Relaxed surfaces of Hf5S2H4 (I4/mmm)

Miller indices refer to the conventional cell with roughly a = 3.5 Å, c = 24.3 Å. A slab's termination, or an adsorbate's site, needn't be the most stable one. Unless it was free, the lattice is the bulk crystal's, which may come from another functional.

A (001) slab (4 H, 5 Hf and 2 S atoms), relaxed in r2SCAN:
11
Lattice="3.4281 0 0 0 3.4281 0 0 0 25.2652" pbc="T T F"
S 0 0 7.478
Hf 1.714 1.714 8.396
Hf 0 0 10.326
H 1.714 0 11.538
H 0 1.714 11.538
Hf 1.714 1.714 12.633
H 1.714 0 13.728
H 0 1.714 13.728
Hf 0 0 14.939
Hf 1.714 1.714 16.869
S 0 0 17.787

A (114) slab (40 H, 50 Hf and 20 S atoms), relaxed in r2SCAN:
110
Lattice="9.6961 0 0 2.424 13.4072 0 0 0 26.2999" pbc="T T F"
S 7.27 8.421 7.715
S 2.427 8.57 7.658
Hf 9.697 0.507 7.996
H 3.544 12.071 8.19
H 11.001 12.071 8.197
H 5.673 10.965 8.312
H 8.861 10.976 8.307
Hf 4.821 8.967 8.371
Hf 9.717 8.984 8.351
S 2.403 4.396 8.844
Hf 2.557 1.852 8.859
Hf 7.151 1.851 8.871
S 7.299 4.397 8.851
Hf 9.698 3.521 9.028
Hf 2.422 10.652 9.129
H 3.685 0.285 9.174
H 6.016 0.287 9.18
Hf 4.852 4.069 9.349
Hf 7.269 10.394 9.401
H 1.277 0.496 9.461
H 8.425 0.49 9.466
S 4.835 6.788 9.79
S 9.715 6.9 9.84
Hf 4.825 12.263 9.755
Hf 9.718 12.262 9.762
Hf 7.268 7.547 10.242
Hf 2.439 7.607 10.252
Hf 4.849 1.159 10.733
H 3.6 10.983 10.683
H 10.946 10.984 10.69
H 6.012 10.994 10.762
H 8.527 10.999 10.765
Hf 9.697 1.2 10.926
Hf 4.811 9.402 11.296
Hf 9.732 9.389 11.256
Hf 2.44 3.26 11.448
Hf 7.258 3.251 11.449
H 3.708 13.081 11.45
H 6.005 13.089 11.425
H 8.541 13.088 11.434
H 10.836 13.08 11.457
S 9.695 3.926 11.561
S 4.849 3.995 11.77
Hf 2.43 11.67 12.124
Hf 7.269 11.708 12.132
S 2.418 5.929 12.227
S 7.279 5.92 12.232
Hf 4.846 6.594 12.537
Hf 9.699 6.636 12.514
H 8.447 10.137 12.734
H 10.96 10.132 12.737
H 3.573 10.129 12.758
H 6.105 10.137 12.752
Hf 2.447 0.531 12.947
Hf 7.254 0.513 12.966
Hf 7.29 8.512 13.334
Hf 2.401 8.493 13.353
H 3.699 12.303 13.542
H 10.863 12.294 13.548
H 6.008 12.3 13.563
H 8.521 12.294 13.566
Hf 4.845 2.389 13.786
Hf 9.698 2.43 13.763
S 2.43 3.096 14.073
S 7.265 3.104 14.068
Hf 9.699 10.723 14.168
Hf 4.843 10.762 14.176
S 9.695 5.03 14.53
S 4.849 5.098 14.739
H 6.132 9.351 14.843
Hf 2.408 5.764 14.852
Hf 7.286 5.773 14.851
H 8.427 9.344 14.866
H 10.963 9.342 14.875
H 3.564 9.35 14.85
Hf 2.461 13.029 15.004
Hf 7.236 13.043 15.044
Hf 4.847 7.824 15.374
H 8.441 11.433 15.535
H 10.956 11.437 15.538
Hf 9.695 7.865 15.567
H 3.672 11.449 15.617
H 6.022 11.448 15.61
Hf 2.409 1.417 16.048
Hf 7.276 1.478 16.058
S 4.829 2.125 16.459
S 9.709 2.237 16.51
Hf 2.447 10.168 16.545
Hf 7.25 10.17 16.538
H 3.571 8.529 16.839
H 6.119 8.534 16.834
Hf 9.699 12.038 16.899
Hf 9.692 4.956 16.951
H 8.528 8.738 17.12
H 10.859 8.739 17.126
Hf 4.85 11.78 17.171
Hf 4.846 5.504 17.272
S 7.245 4.627 17.449
Hf 2.291 7.172 17.441
Hf 7.393 7.173 17.429
S 2.445 4.629 17.456
Hf 4.827 0.041 17.949
Hf 0.027 0.057 17.929
H 8.107 11.456 17.993
H 11.295 11.467 17.988
H 3.728 10.361 18.109
H 5.967 10.361 18.103
Hf 4.847 8.518 18.303
S 2.421 0.454 18.642
S 7.274 0.604 18.585
